Relaxed structures from a DFT study of Sb on Si's site at the single Shockley stacking fault (3,1) on (0001) in SiC (P63mc); 4H polytype

They can include metastable forms, forms that only their symmetry keeps from distorting, and reference structures, such as a clean host or a free molecule. Many lattices were held, and may come from another functional. Learned potentials proposed many of the starting structures, and made any amorphous part.

A periodic cell with the fault and a point defect at one site (144 C, 1 Sb and 143 Si atoms, charge +1), relaxed in r2SCAN:
288
Lattice="9.2277 -5.3276 0 0 10.6552 0 -1.538 -0.8879 30.2142" pbc="T T T"
Si 4.614 -2.663 0.001
Si 7.69 -2.663 0.001
Si 0.001 0.001 0.001
Si 3.076 0 0.001
Si 6.152 0 0.001
Si 1.538 2.664 0.001
Si 4.614 2.664 0.001
Si 7.69 2.664 0.001
Si 0.001 5.328 0.001
Si 3.076 5.328 0.001
Si 6.152 5.328 0.001
Si 1.538 7.992 0.001
C 4.614 -2.664 1.894
C 7.69 -2.664 1.894
C 0 0 1.894
C 3.076 0 1.894
C 6.152 0 1.894
C 1.538 2.664 1.894
C 4.614 2.664 1.894
C 7.69 2.664 1.894
C 0 5.328 1.894
C 3.076 5.328 1.894
C 6.152 5.328 1.894
C 1.538 7.991 1.894
Si 7.69 -4.44 2.513
Si 3.076 -1.776 2.513
Si 6.152 -1.776 2.513
Si 1.538 0.888 2.513
Si 4.614 0.888 2.513
Si 7.689 0.888 2.513
Si 0 3.552 2.513
Si 3.076 3.552 2.513
Si 6.152 3.552 2.513
Si 1.538 6.215 2.513
Si 4.614 6.215 2.513
Si 0 8.879 2.513
C 7.688 -4.441 4.401
C 3.074 -1.777 4.401
C 6.15 -1.777 4.401
C 1.536 0.887 4.402
C 4.612 0.887 4.402
C 7.688 0.887 4.401
C -0.001 3.551 4.401
C 3.074 3.55 4.402
C 6.15 3.551 4.401
C 1.537 6.214 4.401
C 4.612 6.214 4.401
C -0.002 8.878 4.401
Si 6.15 -3.553 5.025
Si 1.536 -0.889 5.026
Si 4.612 -0.889 5.026
Si 7.688 -0.889 5.026
Si -0.002 1.775 5.026
Si 3.074 1.775 5.027
Si 6.15 1.775 5.026
Si 1.536 4.438 5.026
Si 4.612 4.438 5.026
Si 7.688 4.438 5.026
Si -0.002 7.102 5.025
Si 3.074 7.102 5.026
C 6.15 -3.553 6.919
C 1.536 -0.89 6.923
C 4.612 -0.89 6.923
C 7.688 -0.89 6.922
C -0.002 1.774 6.923
C 3.074 1.774 6.924
C 6.15 1.774 6.923
C 1.536 4.439 6.923
C 4.612 4.438 6.923
C 7.687 4.438 6.922
C -0.002 7.102 6.919
C 3.074 7.103 6.922
Si 7.686 -4.441 7.536
Si 3.074 -1.777 7.539
Si 6.151 -1.779 7.536
Si 1.535 0.886 7.538
Si 4.613 0.886 7.538
Si 7.69 0.887 7.536
Si -0.002 3.55 7.539
Si 3.074 3.551 7.539
Si 6.15 3.55 7.539
Si 1.535 6.216 7.536
Si 4.613 6.215 7.536
Si -0.003 8.876 7.536
C 7.685 -4.441 9.428
C 3.075 -1.777 9.433
C 6.153 -1.78 9.428
C 1.534 0.885 9.434
C 4.615 0.885 9.434
C 7.692 0.887 9.428
C -0.001 3.551 9.433
C 3.075 3.553 9.434
C 6.15 3.55 9.433
C 1.535 6.218 9.428
C 4.615 6.218 9.428
C -0.003 8.875 9.428
Si -0.01 -0.007 10.044
Si 6.16 -0.006 10.044
Si 3.075 5.338 10.044
Si 4.615 -2.663 10.055
Si 7.69 -2.667 10.054
Si 3.075 -0.003 10.051
Si 1.536 2.663 10.051
Si 4.614 2.663 10.051
Si 7.688 2.66 10.055
Si 0.002 5.327 10.055
Si 6.149 5.327 10.055
Si 1.536 7.992 10.055
C -0.019 -0.012 11.938
C 6.171 -0.012 11.938
C 3.076 5.35 11.938
C 4.616 -2.659 11.956
C 7.694 -2.669 11.956
C 3.076 0.001 11.959
C 1.539 2.663 11.959
C 4.613 2.663 11.959
C 7.686 2.658 11.956
C 0.006 5.326 11.956
C 6.146 5.326 11.956
C 1.536 7.996 11.956
Si 1.51 0.871 12.526
Si 4.642 0.871 12.526
Si 3.076 3.584 12.526
Si 7.682 -4.444 12.574
Si 3.076 -1.778 12.576
Si 6.16 -1.782 12.574
Si 7.699 0.884 12.574
Si -0.001 3.552 12.576
Si 6.153 3.552 12.576
Si 1.537 6.224 12.574
Si 4.616 6.224 12.574
Si -0.007 8.873 12.574
C 1.396 0.805 14.413
C 4.758 0.806 14.413
C 3.077 3.717 14.413
C 7.668 -4.449 14.47
C 3.077 -1.77 14.474
C 6.172 -1.791 14.47
C 7.714 0.879 14.47
C 0.006 3.548 14.474
C 6.148 3.549 14.474
C 1.536 6.24 14.47
C 4.619 6.241 14.47
C -0.018 8.863 14.47
Si 6.153 -3.552 15.103
Si 1.511 -0.938 15.105
Si 4.643 -0.938 15.105
Si 7.695 -0.89 15.106
Si -0.056 1.777 15.105
Sb 3.077 1.776 15.101
Si 6.21 1.777 15.105
Si 7.687 4.437 15.106
Si 1.509 4.489 15.105
Si 4.645 4.489 15.105
Si 0.001 7.103 15.103
Si 3.077 7.109 15.106
C 6.154 -3.551 16.991
C 1.54 -0.887 16.992
C 4.615 -0.887 16.992
C 7.691 -0.888 16.993
C 0.002 1.775 16.992
C 6.153 1.776 16.992
C 1.54 4.44 16.992
C 4.615 4.44 16.992
C 7.691 4.44 16.993
C 0.002 7.103 16.991
C 3.078 7.104 16.993
C 3.077 1.776 17.165
Si 4.617 -2.669 17.634
Si 7.687 -2.662 17.634
Si -0.001 -0.002 17.635
Si 6.156 -0.001 17.635
Si 7.696 2.665 17.634
Si -0.002 5.331 17.634
Si 3.078 5.331 17.635
Si 6.157 5.331 17.634
Si 1.538 7.987 17.634
Si 3.077 -0.037 17.677
Si 1.507 2.683 17.676
Si 4.647 2.683 17.676
C 4.616 -2.664 19.521
C 7.691 -2.663 19.521
C 0.003 0.001 19.523
C 3.077 -0.01 19.545
C 6.152 0.001 19.523
C 1.53 2.67 19.545
C 4.625 2.67 19.545
C 7.692 2.664 19.521
C 0.001 5.329 19.521
C 3.078 5.326 19.523
C 6.154 5.329 19.521
C 1.539 7.991 19.521
Si 6.153 -3.551 20.158
Si 1.535 -0.893 20.168
Si 4.62 -0.893 20.168
Si 7.691 -0.888 20.158
Si -0.005 1.775 20.168
Si 3.078 1.776 20.167
Si 6.16 1.775 20.168
Si 1.538 4.447 20.168
Si 4.618 4.447 20.168
Si 7.691 4.44 20.158
Si 0.002 7.104 20.158
Si 3.078 7.104 20.158
C 6.153 -3.551 22.044
C 7.691 -0.888 22.045
C 3.077 1.776 22.049
C 7.69 4.439 22.045
C 0.001 7.104 22.044
C 3.077 7.104 22.045
C 1.537 -0.889 22.051
C 4.617 -0.889 22.051
C -0.001 1.775 22.05
C 6.155 1.775 22.051
C 1.539 4.442 22.05
C 4.615 4.443 22.05
Si 4.615 -2.665 22.676
Si 7.69 -2.663 22.676
Si -0.001 -0.001 22.678
Si 3.077 -0.001 22.677
Si 6.155 -0.001 22.678
Si 1.538 2.665 22.677
Si 4.616 2.665 22.677
Si 7.692 2.664 22.676
Si 0 5.329 22.676
Si 3.077 5.33 22.678
Si 6.154 5.329 22.676
Si 1.538 7.99 22.676
C 4.615 -2.664 24.557
C 7.69 -2.663 24.557
C 0 0 24.558
C 3.077 0 24.557
C 6.153 0 24.558
C 1.538 2.664 24.557
C 4.615 2.665 24.557
C 7.691 2.665 24.557
C 0 5.329 24.556
C 3.077 5.329 24.558
C 6.153 5.329 24.556
C 1.539 7.991 24.557
Si 7.691 -4.439 25.19
Si 3.077 -1.776 25.19
Si 6.152 -1.776 25.19
Si 1.539 0.888 25.19
Si 4.615 0.888 25.19
Si 7.691 0.889 25.19
Si 0 3.553 25.189
Si 3.077 3.553 25.19
Si 6.153 3.553 25.19
Si 1.539 6.216 25.19
Si 4.615 6.216 25.19
Si 0.001 8.88 25.19
C 7.691 -4.439 27.079
C 3.077 -1.775 27.078
C 6.152 -1.775 27.079
C 1.539 0.889 27.078
C 4.615 0.889 27.078
C 7.691 0.889 27.079
C 0.001 3.553 27.078
C 3.077 3.552 27.078
C 6.153 3.553 27.078
C 1.539 6.216 27.079
C 4.615 6.216 27.079
C 0.001 8.88 27.079
Si 4.615 -2.663 27.703
Si 7.69 -2.663 27.702
Si 0.001 0.001 27.702
Si 3.077 0.001 27.702
Si 6.153 0.001 27.702
Si 1.539 2.664 27.702
Si 4.615 2.664 27.702
Si 7.691 2.664 27.702
Si 0.001 5.328 27.703
Si 3.077 5.328 27.702
Si 6.153 5.328 27.702
Si 1.539 7.992 27.702
C 4.614 -2.663 29.587
C 7.69 -2.663 29.587
C 0.001 0.001 29.587
C 3.077 0 29.587
C 6.152 0.001 29.587
C 1.539 2.664 29.587
C 4.615 2.664 29.587
C 7.69 2.664 29.587
C 0.001 5.328 29.587
C 3.077 5.328 29.587
C 6.153 5.328 29.587
C 1.539 7.992 29.587

A periodic cell with the fault and a point defect at one site (144 C, 1 Sb and 143 Si atoms, charge +1), relaxed in r2SCAN:
288
Lattice="9.2277 -5.3276 0 0 10.6552 0 -1.538 -0.8879 30.2142" pbc="T T T"
Si 4.614 -2.665 0.007
Si 7.69 -2.665 0.006
Si 0 -0.001 0.006
Si 3.076 -0.001 0.006
Si 6.152 -0.001 0.006
Si 1.538 2.663 0.006
Si 4.614 2.663 0.006
Si 7.69 2.663 0.006
Si 0 5.327 0.006
Si 3.076 5.327 0.006
Si 6.152 5.327 0.007
Si 1.538 7.99 0.006
C 4.614 -2.665 1.897
C 7.69 -2.665 1.897
C 0 -0.001 1.896
C 3.076 -0.001 1.896
C 6.152 -0.001 1.897
C 1.538 2.663 1.896
C 4.614 2.663 1.896
C 7.69 2.663 1.897
C 0 5.327 1.897
C 3.076 5.327 1.897
C 6.152 5.327 1.897
C 1.538 7.991 1.897
Si 7.69 -4.441 2.518
Si 3.076 -1.777 2.518
Si 6.152 -1.777 2.518
Si 1.538 0.887 2.518
Si 4.614 0.887 2.518
Si 7.69 0.887 2.518
Si 0 3.551 2.518
Si 3.076 3.551 2.518
Si 6.152 3.551 2.518
Si 1.538 6.215 2.518
Si 4.614 6.215 2.518
Si 0 8.879 2.518
C 7.689 -4.441 4.404
C 3.076 -1.777 4.404
C 6.151 -1.777 4.404
C 1.537 0.887 4.404
C 4.613 0.887 4.404
C 7.689 0.887 4.405
C 0 3.551 4.404
C 3.075 3.551 4.404
C 6.151 3.551 4.404
C 1.538 6.215 4.404
C 4.613 6.215 4.405
C -0.001 8.878 4.405
Si 6.151 -3.553 5.031
Si 1.537 -0.889 5.031
Si 4.613 -0.889 5.031
Si 7.689 -0.889 5.031
Si -0.001 1.775 5.031
Si 3.075 1.775 5.031
Si 6.151 1.775 5.031
Si 1.537 4.439 5.031
Si 4.613 4.439 5.031
Si 7.689 4.439 5.031
Si -0.001 7.102 5.031
Si 3.075 7.103 5.031
C 6.151 -3.553 6.925
C 1.537 -0.889 6.925
C 4.613 -0.889 6.925
C 7.689 -0.889 6.925
C -0.001 1.775 6.925
C 3.075 1.775 6.925
C 6.151 1.775 6.925
C 1.537 4.439 6.925
C 4.613 4.439 6.925
C 7.689 4.438 6.925
C -0.001 7.102 6.925
C 3.075 7.102 6.925
Si 7.689 -4.441 7.542
Si 3.075 -1.777 7.543
Si 6.151 -1.777 7.542
Si 1.537 0.887 7.542
Si 4.613 0.887 7.542
Si 7.689 0.887 7.542
Si -0.001 3.551 7.542
Si 3.075 3.551 7.542
Si 6.151 3.55 7.543
Si 1.537 6.214 7.542
Si 4.613 6.214 7.543
Si -0.001 8.878 7.542
C 7.69 -4.441 9.433
C 3.077 -1.777 9.434
C 6.152 -1.777 9.433
C 1.538 0.887 9.434
C 4.613 0.886 9.433
C 7.689 0.887 9.433
C 0 3.552 9.434
C 3.075 3.551 9.433
C 6.151 3.55 9.434
C 1.538 6.215 9.433
C 4.614 6.214 9.433
C 0 8.878 9.433
Si 4.616 -2.666 10.055
Si 7.69 -2.664 10.056
Si 0 -0.001 10.056
Si 3.076 -0.001 10.056
Si 6.152 -0.001 10.057
Si 1.538 2.664 10.056
Si 4.611 2.662 10.055
Si 7.69 2.663 10.056
Si 0 5.329 10.055
Si 3.076 5.327 10.058
Si 6.152 5.327 10.056
Si 1.538 7.99 10.056
C 4.621 -2.668 11.951
C 7.692 -2.664 11.955
C 0.001 0 11.955
C 3.077 -0.002 11.955
C 6.153 0 11.958
C 1.537 2.664 11.955
C 4.609 2.66 11.951
C 7.689 2.664 11.955
C 0.001 5.334 11.951
C 3.077 5.327 11.958
C 6.153 5.325 11.955
C 1.541 7.992 11.955
Si 7.69 -4.44 12.566
Si 3.086 -1.781 12.56
Si 6.155 -1.777 12.572
Si 1.54 0.888 12.566
Si 4.613 0.886 12.572
Si 7.69 0.89 12.572
Si 6.144 3.546 12.56
Si 0.001 3.561 12.56
Si 3.075 3.551 12.572
Si 1.54 6.218 12.572
Si 4.617 6.214 12.572
Si 0.001 8.878 12.566
C 3.096 -1.787 14.449
C 6.135 3.541 14.449
C 0.002 3.573 14.449
C 7.693 -4.44 14.469
C 6.159 -1.777 14.468
C 1.539 0.887 14.469
C 4.611 0.884 14.468
C 7.69 0.894 14.468
C 3.072 3.55 14.468
C 1.541 6.221 14.468
C 4.62 6.212 14.469
C 0.002 8.881 14.469
Si 1.567 -0.904 15.041
Si 0.002 1.808 15.041
Si 7.664 4.424 15.04
Si 6.153 -3.551 15.091
Si 4.624 -0.891 15.087
Si 7.69 -0.879 15.087
Si 3.078 1.776 15.091
Si 6.146 1.77 15.087
Si 1.541 4.449 15.087
Si 4.607 4.436 15.087
Si 0.002 7.103 15.091
Si 3.085 7.098 15.087
C 1.682 -0.971 16.926
C 0.001 1.941 16.926
C 7.549 4.357 16.926
C 6.161 -3.556 16.989
C 4.639 -0.898 16.983
C 7.688 -0.862 16.983
C 3.07 1.772 16.989
C 6.132 1.76 16.983
C 4.592 4.429 16.983
C 1.543 4.466 16.983
C 0.002 7.111 16.989
C 3.099 7.088 16.983
Si 4.622 -2.667 17.624
Si 7.665 -2.614 17.623
Sb 0.002 0 17.62
Si 3.134 -0.003 17.623
Si 6.153 0 17.621
Si 7.661 2.615 17.623
Si 1.565 2.714 17.623
Si 4.609 2.66 17.624
Si 0.001 5.334 17.624
Si 3.078 5.327 17.62
Si 6.097 5.325 17.623
Si 1.57 7.943 17.623
C 4.617 -2.666 19.516
C 7.693 -2.664 19.515
C 3.076 -0.003 19.516
C 6.153 -0.001 19.514
C 1.537 2.664 19.515
C 4.613 2.662 19.516
C 7.689 2.665 19.515
C 0.001 5.33 19.516
C 3.077 5.327 19.514
C 6.154 5.324 19.515
C 1.541 7.993 19.515
C 0.001 0 19.687
Si 6.152 -3.552 20.156
Si 1.571 -0.907 20.201
Si 4.62 -0.891 20.156
Si 7.69 -0.883 20.155
Si 0.001 1.813 20.201
Si 3.077 1.776 20.156
Si 6.148 1.772 20.156
Si 1.54 4.445 20.156
Si 4.61 4.437 20.156
Si 7.659 4.42 20.201
Si 0.001 7.102 20.156
Si 3.082 7.099 20.156
C 6.154 -3.554 22.044
C 4.615 -0.889 22.043
C 7.69 -0.888 22.043
C 3.075 1.774 22.044
C 6.152 1.774 22.043
C 1.539 4.44 22.043
C 4.613 4.438 22.043
C 0.001 7.105 22.044
C 3.077 7.101 22.043
C 1.548 -0.894 22.069
C 0 1.785 22.069
C 7.681 4.433 22.069
Si 4.615 -2.665 22.675
Si 7.685 -2.659 22.685
Si 0 -0.001 22.687
Si 3.084 0 22.685
Si 6.152 -0.001 22.675
Si 1.543 2.668 22.685
Si 4.614 2.663 22.675
Si 7.688 2.656 22.685
Si 0 5.327 22.675
Si 3.077 5.326 22.675
Si 6.145 5.328 22.686
Si 1.541 7.984 22.685
C 4.614 -2.665 24.555
C 7.688 -2.663 24.561
C 0 -0.001 24.562
C 3.079 0 24.562
C 6.152 -0.001 24.556
C 1.541 2.665 24.561
C 4.615 2.663 24.555
C 7.69 2.66 24.561
C 0 5.326 24.555
C 3.076 5.327 24.556
C 6.149 5.328 24.562
C 1.538 7.988 24.561
Si 7.688 -4.44 25.195
Si 3.077 -1.777 25.194
Si 6.15 -1.776 25.194
Si 1.54 0.888 25.195
Si 4.616 0.888 25.194
Si 7.69 0.885 25.194
Si 0 3.552 25.194
Si 3.078 3.552 25.194
Si 6.151 3.55 25.194
Si 1.538 6.213 25.194
Si 4.612 6.216 25.194
Si 0 8.876 25.195
C 7.69 -4.44 27.081
C 3.076 -1.777 27.081
C 6.151 -1.776 27.081
C 1.539 0.887 27.081
C 4.615 0.888 27.081
C 7.69 0.886 27.081
C 0 3.551 27.08
C 3.077 3.551 27.081
C 6.152 3.551 27.081
C 1.538 6.214 27.081
C 4.613 6.216 27.081
C 0 8.878 27.082
Si 4.614 -2.664 27.708
Si 7.69 -2.664 27.707
Si 0 -0.001 27.707
Si 3.077 -0.001 27.707
Si 6.152 -0.001 27.707
Si 1.539 2.663 27.707
Si 4.615 2.663 27.708
Si 7.69 2.662 27.707
Si 0 5.326 27.708
Si 3.076 5.327 27.708
Si 6.151 5.327 27.707
Si 1.539 7.99 27.707
C 4.614 -2.665 29.59
C 7.69 -2.664 29.589
C 0 -0.001 29.589
C 3.076 -0.001 29.589
C 6.152 -0.001 29.59
C 1.538 2.663 29.589
C 4.614 2.663 29.59
C 7.69 2.663 29.589
C 0 5.327 29.59
C 3.076 5.327 29.59
C 6.152 5.327 29.589
C 1.538 7.99 29.59

A periodic cell with the fault and a point defect at one site (144 C, 1 Sb and 143 Si atoms, charge +1), relaxed in r2SCAN:
288
Lattice="9.2277 -5.3276 0 0 10.6552 0 -1.538 -0.8879 30.2142" pbc="T T T"
C 4.613 -2.664 1.89
C 7.689 -2.664 1.89
C -0.001 0 1.891
C 3.075 0 1.891
C 6.151 0.001 1.89
C 1.537 2.664 1.891
C 4.613 2.664 1.89
C 7.689 2.664 1.89
C -0.001 5.327 1.89
C 3.075 5.327 1.89
C 6.151 5.328 1.89
C 1.537 7.991 1.89
Si 7.689 -4.439 2.508
Si 3.074 -1.776 2.508
Si 6.15 -1.776 2.507
Si 1.537 0.888 2.508
Si 4.613 0.888 2.508
Si 7.689 0.888 2.507
Si -0.001 3.551 2.508
Si 3.075 3.551 2.508
Si 6.151 3.552 2.507
Si 1.537 6.215 2.507
Si 4.613 6.216 2.507
Si -0.001 8.879 2.508
C 7.687 -4.44 4.399
C 3.073 -1.777 4.399
C 6.148 -1.776 4.396
C 1.535 0.887 4.4
C 4.611 0.888 4.399
C 7.687 0.887 4.396
C -0.003 3.551 4.399
C 3.074 3.551 4.399
C 6.15 3.551 4.396
C 1.535 6.214 4.396
C 4.611 6.215 4.396
C -0.002 8.878 4.399
Si 6.148 -3.551 5.02
Si 1.535 -0.888 5.023
Si 4.611 -0.889 5.021
Si 7.685 -0.888 5.019
Si -0.002 1.775 5.023
Si 3.073 1.775 5.023
Si 6.15 1.776 5.02
Si 1.535 4.439 5.021
Si 4.613 4.439 5.019
Si 7.687 4.439 5.021
Si -0.002 7.101 5.02
Si 3.073 7.101 5.02
C 6.146 -3.551 6.916
C 1.535 -0.889 6.925
C 4.611 -0.889 6.919
C 7.683 -0.888 6.916
C -0.003 1.775 6.925
C 3.073 1.775 6.924
C 6.152 1.777 6.916
C 1.535 4.439 6.919
C 4.614 4.44 6.916
C 7.687 4.438 6.919
C -0.003 7.099 6.917
C 3.072 7.099 6.916
Si 7.681 -4.439 7.528
Si 3.075 -1.783 7.529
Si 6.148 -1.777 7.535
Si 1.535 0.887 7.54
Si 4.618 0.889 7.528
Si 7.687 0.887 7.533
Si -0.007 3.555 7.529
Si 3.078 3.556 7.528
Si 6.149 3.551 7.536
Si 1.535 6.214 7.536
Si 4.611 6.215 7.533
Si -0.005 8.872 7.529
C 7.676 -4.438 9.42
C 3.078 -1.788 9.42
C 6.151 -1.777 9.432
C 4.624 0.89 9.42
C 7.688 0.887 9.427
C -0.01 3.56 9.42
C 3.082 3.56 9.42
C 6.149 3.551 9.432
C 1.536 6.216 9.432
C 4.612 6.215 9.427
C -0.005 8.867 9.42
C 1.536 0.887 9.46
Si -0.033 -0.018 10.015
Si 3.105 -0.018 10.015
Si 1.536 2.699 10.015
Si 4.618 -2.671 10.056
Si 7.687 -2.664 10.054
Si 6.158 -0.002 10.057
Si 4.613 2.664 10.054
Si 7.682 2.657 10.056
Si -0.004 5.336 10.056
Si 3.077 5.335 10.056
Si 6.142 5.325 10.056
Si 1.536 7.99 10.054
C -0.141 -0.081 11.907
C 3.216 -0.081 11.907
C 1.537 2.826 11.907
C 4.631 -2.68 11.958
C 7.695 -2.667 11.958
C 6.175 -0.008 11.958
C 7.671 2.647 11.958
C 4.607 2.66 11.959
C 6.128 5.32 11.958
C -0.006 5.352 11.958
C 3.08 5.352 11.958
C 1.537 7.998 11.958
Si 7.632 -4.438 12.591
Si 3.102 -1.826 12.592
Si 6.155 -1.778 12.589
Sb 1.537 0.888 12.595
Si 4.671 0.89 12.592
Si 7.689 0.888 12.591
Si 6.148 3.549 12.589
Si -0.031 3.6 12.592
Si 3.106 3.6 12.592
Si 1.537 6.22 12.589
Si 4.613 6.216 12.591
Si -0.027 8.829 12.591
C 7.69 -4.439 14.479
C 3.076 -1.776 14.479
C 6.153 -1.776 14.477
C 4.615 0.889 14.479
C 7.69 0.888 14.479
C 0 3.552 14.479
C 3.077 3.552 14.479
C 6.153 3.552 14.477
C 1.539 6.216 14.477
C 4.615 6.216 14.48
C 0.001 8.879 14.479
C 1.539 0.888 14.658
Si 6.148 -3.549 15.116
Si 4.617 -0.889 15.115
Si 7.686 -0.885 15.116
Si 6.158 1.779 15.116
Si 1.539 4.443 15.115
Si 4.62 4.443 15.116
Si 7.688 4.439 15.115
Si 0.001 7.098 15.116
Si 3.077 7.098 15.116
Si 1.539 -0.926 15.16
Si -0.033 1.795 15.16
Si 3.11 1.795 15.16
C 6.153 -3.55 16.998
C 1.54 -0.9 17.023
C 4.615 -0.888 16.997
C 7.69 -0.888 16.998
C -0.008 1.782 17.023
C 3.088 1.782 17.024
C 6.154 1.777 16.998
C 1.54 4.439 16.997
C 4.617 4.44 16.998
C 7.692 4.44 16.997
C 0.002 7.102 16.998
C 3.077 7.102 16.998
Si 4.614 -2.664 17.635
Si 7.682 -2.658 17.648
Si -0.002 -0.002 17.645
Si 3.082 -0.002 17.645
Si 6.153 0.002 17.635
Si 1.54 2.669 17.645
Si 4.625 2.669 17.648
Si 7.693 2.663 17.635
Si 0 5.327 17.635
Si 3.079 5.327 17.635
Si 6.154 5.329 17.635
Si 1.54 7.981 17.648
C 4.615 -2.664 19.522
C 7.688 -2.662 19.529
C 0.002 0 19.527
C 3.079 0 19.527
C 6.153 0.001 19.522
C 1.54 2.664 19.527
C 4.62 2.666 19.529
C 7.693 2.664 19.522
C 0.002 5.327 19.522
C 3.079 5.327 19.522
C 6.154 5.329 19.522
C 1.54 7.987 19.529
Si 6.152 -3.552 20.159
Si 1.54 -0.89 20.159
Si 4.617 -0.889 20.158
Si 7.691 -0.886 20.159
Si 0 1.777 20.159
Si 3.08 1.777 20.159
Si 6.156 1.776 20.159
Si 1.54 4.441 20.158
Si 4.617 4.441 20.159
Si 7.691 4.439 20.158
Si 0.001 7.102 20.159
Si 3.079 7.102 20.159
C 6.152 -3.553 22.045
C 1.539 -0.889 22.045
C 4.616 -0.889 22.045
C 7.691 -0.888 22.045
C 0.001 1.775 22.045
C 3.078 1.775 22.045
C 6.154 1.775 22.045
C 1.539 4.44 22.045
C 4.615 4.44 22.045
C 7.69 4.439 22.044
C 0.001 7.102 22.045
C 3.078 7.102 22.045
Si 4.615 -2.665 22.672
Si 7.691 -2.664 22.671
Si 0.001 -0.001 22.671
Si 3.077 -0.001 22.671
Si 6.153 -0.001 22.672
Si 1.539 2.663 22.671
Si 4.616 2.663 22.671
Si 7.691 2.663 22.672
Si 0.001 5.327 22.672
Si 3.077 5.327 22.672
Si 6.153 5.327 22.672
Si 1.539 7.99 22.671
C 4.615 -2.664 24.554
C 7.691 -2.664 24.553
C 0.001 -0.001 24.553
C 3.077 -0.001 24.553
C 6.153 -0.001 24.554
C 1.539 2.663 24.553
C 4.615 2.663 24.553
C 7.691 2.663 24.554
C 0.001 5.327 24.554
C 3.077 5.327 24.554
C 6.153 5.327 24.554
C 1.539 7.991 24.553
Si 7.691 -4.44 25.184
Si 3.077 -1.776 25.184
Si 6.153 -1.776 25.185
Si 1.539 0.887 25.184
Si 4.615 0.887 25.184
Si 7.691 0.887 25.185
Si 0.001 3.551 25.184
Si 3.077 3.551 25.184
Si 6.153 3.551 25.184
Si 1.539 6.215 25.185
Si 4.615 6.215 25.185
Si 0.001 8.879 25.184
C 7.691 -4.44 27.075
C 3.077 -1.776 27.075
C 6.153 -1.776 27.075
C 1.539 0.888 27.075
C 4.615 0.888 27.075
C 7.691 0.888 27.075
C 0.001 3.552 27.075
C 3.077 3.552 27.075
C 6.152 3.552 27.075
C 1.539 6.216 27.075
C 4.615 6.215 27.075
C 0.001 8.879 27.075
Si 4.614 -2.664 27.697
Si 7.691 -2.664 27.697
Si 0.001 0 27.697
Si 3.076 0 27.696
Si 6.152 0 27.697
Si 1.539 2.664 27.697
Si 4.615 2.664 27.697
Si 7.691 2.664 27.697
Si 0.001 5.327 27.697
Si 3.077 5.327 27.697
Si 6.153 5.327 27.697
Si 1.539 7.991 27.697
C 4.614 -2.663 29.584
C 7.69 -2.664 29.584
C 0 0 29.584
C 3.076 0 29.583
C 6.152 0 29.584
C 1.538 2.664 29.583
C 4.614 2.664 29.584
C 7.69 2.664 29.583
C 0.001 5.328 29.584
C 3.076 5.328 29.584
C 6.152 5.328 29.583
C 1.538 7.992 29.584
Si 3.076 -3.551 30.21
Si 6.152 -3.552 30.21
Si -1.538 -0.888 30.211
Si 1.538 -0.888 30.21
Si 4.614 -0.887 30.21
Si 0 1.776 30.21
Si 3.076 1.776 30.21
Si 6.152 1.776 30.21
Si -1.538 4.44 30.21
Si 1.538 4.44 30.21
Si 4.614 4.44 30.21
Si 0 7.104 30.21
